Relaxed surfaces of TlSmW2O8 (C2/c)

Miller indices refer to the conventional cell with roughly a = 10.6 Å, b = 10.5 Å, c = 7.6 Å, beta = 130.5°. A slab's termination, or an adsorbate's site, needn't be the most stable one. Unless it was free, the lattice is the bulk crystal's, which may come from another functional.

A (110) slab (32 O, 4 Sm, 4 Tl and 8 W atoms), relaxed in r2SCAN+rVV10:
48
Lattice="7.5452 0 0 3.4666 6.6676 0 0 0 27.3188" pbc="T T F"
O 7.03 3.675 7.557
O 7.092 0.123 7.994
O 3.999 3.56 8.053
O 5.413 5.748 8.305
O 4.317 0.176 8.515
W 7.077 5.116 8.615
W 3.363 5.153 8.697
Tl 1.915 1.731 8.81
Sm 5.69 1.968 8.83
O 9.167 4.652 8.933
O 6.705 4.308 10.167
O 3.819 5.316 10.4
O 6.99 1.362 10.697
O 4.409 2.468 10.836
O 3.221 0.049 11.698
O 1.71 2.172 11.948
Tl 9.107 4.948 11.895
Sm 5.373 4.804 12.029
W 3.869 1.585 12.333
W 7.629 1.543 12.354
O 5.482 0.989 12.845
O 6.889 3.241 12.828
O 4.06 6.542 12.953
O 3.815 3.501 13.147
O 3.118 1.458 14.172
O 6.339 5.085 14.366
O 7.589 1.718 14.491
O 8.996 3.97 14.474
W 3.064 3.374 14.986
W 6.849 3.416 14.965
Sm 1.561 0.155 15.29
Tl 5.372 0.012 15.424
O 5.224 2.787 15.37
O 3.712 4.91 15.621
O 2.524 2.491 16.483
O 7.488 3.598 16.621
O 6.58 6.311 16.919
O 7.773 0.651 17.152
O 5.312 0.308 18.386
Sm 8.789 2.991 18.489
Tl 5.018 3.228 18.509
W 7.037 6.473 18.621
W 10.868 6.51 18.704
O 2.616 4.783 18.804
O 4.987 5.879 19.014
O 2.934 1.399 19.266
O 7.386 4.836 19.325
O 7.448 1.284 19.762

A (22-1) slab (48 O, 6 Sm, 6 Tl and 12 W atoms), relaxed in r2SCAN+rVV10:
72
Lattice="7.515 0 0 0.6371 11.5007 0 0 0 28.2679" pbc="T T F"
O 7.364 4.825 7.362
O 7.82 10.314 8.602
W 7.351 4.79 9.065
Tl 3.314 10.276 9.135
O 5.563 4.41 9.389
O 1.41 5.783 9.406
O 5.547 8.955 9.407
O 0.69 3.255 9.584
Sm 3.321 4.592 9.647
O 4.927 0.172 9.935
O 4.012 6.822 9.991
W 6.786 10.333 9.983
O 6.702 6.42 10.311
O 3.291 2.4 10.431
W 5.416 7.557 10.822
Sm 0.859 1.66 11.217
O 7.99 11.099 11.187
O 6.091 2.15 11.26
Tl 1.657 7.348 11.446
O 6.778 8.966 11.454
O 3.969 9.186 11.51
W 4.446 1.571 11.595
O 2.7 0.327 11.694
O 3.145 4.852 11.877
O 5.173 7.01 12.521
O 4.855 0.034 12.702
Tl 6.44 4.513 12.916
W 3.745 10.333 12.871
O 4.166 2.679 12.996
O 1.514 2.869 13.051
O 2.108 9.879 13.373
Sm 7.302 10.173 13.407
W 2.748 4.327 13.54
O 0.052 0.917 13.702
O 1.435 5.493 13.871
O 4.867 9.522 14.061
O 7.403 7.935 14.207
O 2.683 0.463 14.397
O 4.065 5.039 14.566
W 1.37 1.629 14.728
Sm 4.967 7.284 14.861
O 2.647 7.578 14.894
O 2.604 3.087 15.217
O 7.467 3.278 15.272
Tl 5.193 1.443 15.352
W 1.01 7.124 15.397
O 6.777 5.922 15.566
O 7.097 10.447 15.747
O 0.973 1.104 16.391
O 1.418 5.629 16.574
W 7.187 4.385 16.673
O 0.786 8.271 16.758
O 5.492 8.491 16.814
Tl 3.098 10.109 16.822
O 5.542 3.806 17.007
Sm 3.259 4.297 17.051
O 4.279 6.358 17.081
W 6.854 9.9 17.446
O 0.827 3.556 17.837
O 5.567 11.037 17.956
O 6.706 5.785 18.333
W 5.484 7.124 18.285
O 0.743 10.635 18.277
Sm 0.797 1.364 18.621
O 3.428 2.701 18.683
O 2.708 0.173 18.862
O 6.069 1.546 18.879
O 6.723 8.502 18.861
Tl 1.441 7.181 19.133
W 4.282 1.166 19.202
O 4.45 7.143 19.666
O 4.269 1.131 20.906

A (20-1) slab (32 O, 4 Sm, 4 Tl and 8 W atoms), relaxed in r2SCAN+rVV10:
48
Lattice="7.8162 0 0 -0.6708 7.7873 0 0 0 26.7934" pbc="T T F"
O 6.752 2.922 8.163
O 3.183 4.777 8.338
Tl 5.86 5.338 8.294
O 0.769 0.727 8.436
O 5.387 0.469 8.698
W 6.964 1.368 8.936
Sm 3.028 0.926 9.503
O 2.056 2.921 10.012
W 2.642 4.665 9.989
O 2.165 6.546 10.145
O 6.942 6.748 10.347
O 7.053 1.699 10.668
O 4.124 4.585 10.967
O 4.384 1.9 11.136
O 0.892 4.778 11.082
O 1.751 0.575 11.511
W 0.465 6.617 11.465
Sm 0.634 2.695 12.13
Tl 4.76 7.18 12.051
W 4.634 2.93 12.585
O 6.31 3.649 12.564
O 2.749 3.175 12.967
O 2.23 6.137 13.003
O -0.446 6.47 12.988
O 7.591 1.317 13.806
O 4.915 1.651 13.791
O 4.396 4.613 13.826
O 0.836 4.139 14.229
W 2.512 4.857 14.208
Tl 2.385 0.607 14.743
Sm 6.511 5.092 14.664
W 6.681 1.17 15.328
O 5.394 7.212 15.282
O 6.254 3.009 15.712
O 2.761 5.887 15.657
O 3.021 3.202 15.827
O 0.093 6.088 16.125
O 0.203 1.039 16.446
O 4.98 1.241 16.648
W 4.503 3.122 16.805
O 5.09 4.866 16.781
Sm 4.117 6.862 17.291
W 0.181 6.419 17.857
O 1.759 7.319 18.096
O 6.377 7.06 18.358
Tl 1.286 2.449 18.499
O 3.963 3.01 18.455
O 0.393 4.865 18.63

A (31-1) slab (64 O, 8 Sm, 8 Tl and 16 W atoms), relaxed in r2SCAN+rVV10:
96
Lattice="7.8162 0 0 -3.2081 12.5832 0 0 0 31.169" pbc="T T F"
O 3.227 0.874 7.977
O 3.837 11.314 9.046
Sm 7.011 1.047 9.362
O 1.437 9.707 9.419
W 3.292 1.261 9.65
Tl -1.117 9.247 9.634
O 3.55 3.016 9.819
O 6.245 3.217 9.763
O 1.377 1.144 9.968
O 4.981 0.617 10.055
W 2.981 10.123 10.121
O 4.609 5.613 10.329
O 3.826 8.58 10.539
Tl 1.129 4.223 10.634
O -0.553 7.113 10.929
W 5.224 4.094 11
O 3.037 0.178 11.388
O -2.303 11.08 11.403
O 7.307 0.868 11.621
O 2.659 10.933 11.648
W 1.202 0.146 11.889
O 6.583 4.726 11.997
O 4.847 2.577 12.217
O 3.508 4.542 12.234
Sm 3.361 6.878 12.15
O 1.85 2.362 12.44
Sm 5.108 0.28 12.537
W -0.51 6.855 12.66
O 1.186 6.159 12.887
O 5.403 6.865 13.132
O -0.224 8.516 13.248
O 2.403 8.761 13.201
W 3.202 3.037 13.419
O -1.89 12.555 13.649
Tl 5.084 9.742 13.837
O 0.786 11.188 13.752
Tl -0.507 2.855 14.096
O 3.747 1.487 14.253
O 6.461 0.033 14.423
W 1.385 9.59 14.409
O 4.872 4.118 14.494
O -0.75 5.774 14.522
O 2.229 3.852 14.671
O 3.502 6.471 14.735
W 5.193 5.811 15.002
O 2.708 10.257 15.434
Sm 1.33 5.785 15.585
O 1.065 8.089 15.572
O -0.336 10.022 15.597
Sm -0.601 12.327 15.584
O -1.979 7.855 15.735
W 3.352 12.301 16.167
O -2.773 11.64 16.434
O 1.708 1.676 16.498
O 1.479 12.337 16.647
O 6.881 1.41 16.675
O 5.292 5.495 16.746
W -0.656 8.522 16.76
O 0.19 4.041 16.916
Tl 4.444 2.673 17.073
Tl 3.461 8.369 17.332
O -0.057 6.924 17.417
O 2.619 5.557 17.52
W 0.735 2.491 17.75
O 0.953 9.595 17.921
O -1.674 9.35 17.968
O 3.142 11.246 18.037
O -0.457 11.952 18.282
W 1.239 11.257 18.509
Sm -1.171 5.248 18.632
O 2.087 3.166 18.729
O 0.43 0.986 18.935
O 6.906 2.951 18.952
Sm -2.632 11.233 19.018
O 5.17 0.802 19.172
W 2.735 5.382 19.28
O 4.446 4.66 19.548
O 5.887 7.178 19.521
O 0.9 5.35 19.781
O 3.032 7.031 19.766
W 6.53 1.434 20.169
O 1.282 10.999 20.24
Tl 2.808 1.305 20.535
O 4.72 9.532 20.63
O 3.936 12.499 20.84
W 5.564 7.989 21.048
O -1.043 4.911 21.114
O 2.56 4.384 21.201
O 0.387 2.512 21.35
O 5.509 2.311 21.406
W 0.645 4.267 21.519
Tl 1.847 8.864 21.535
Sm 4.742 4.481 21.807
O -0.708 8.404 21.75
O 4.709 6.797 22.123
O 0.71 4.654 23.192
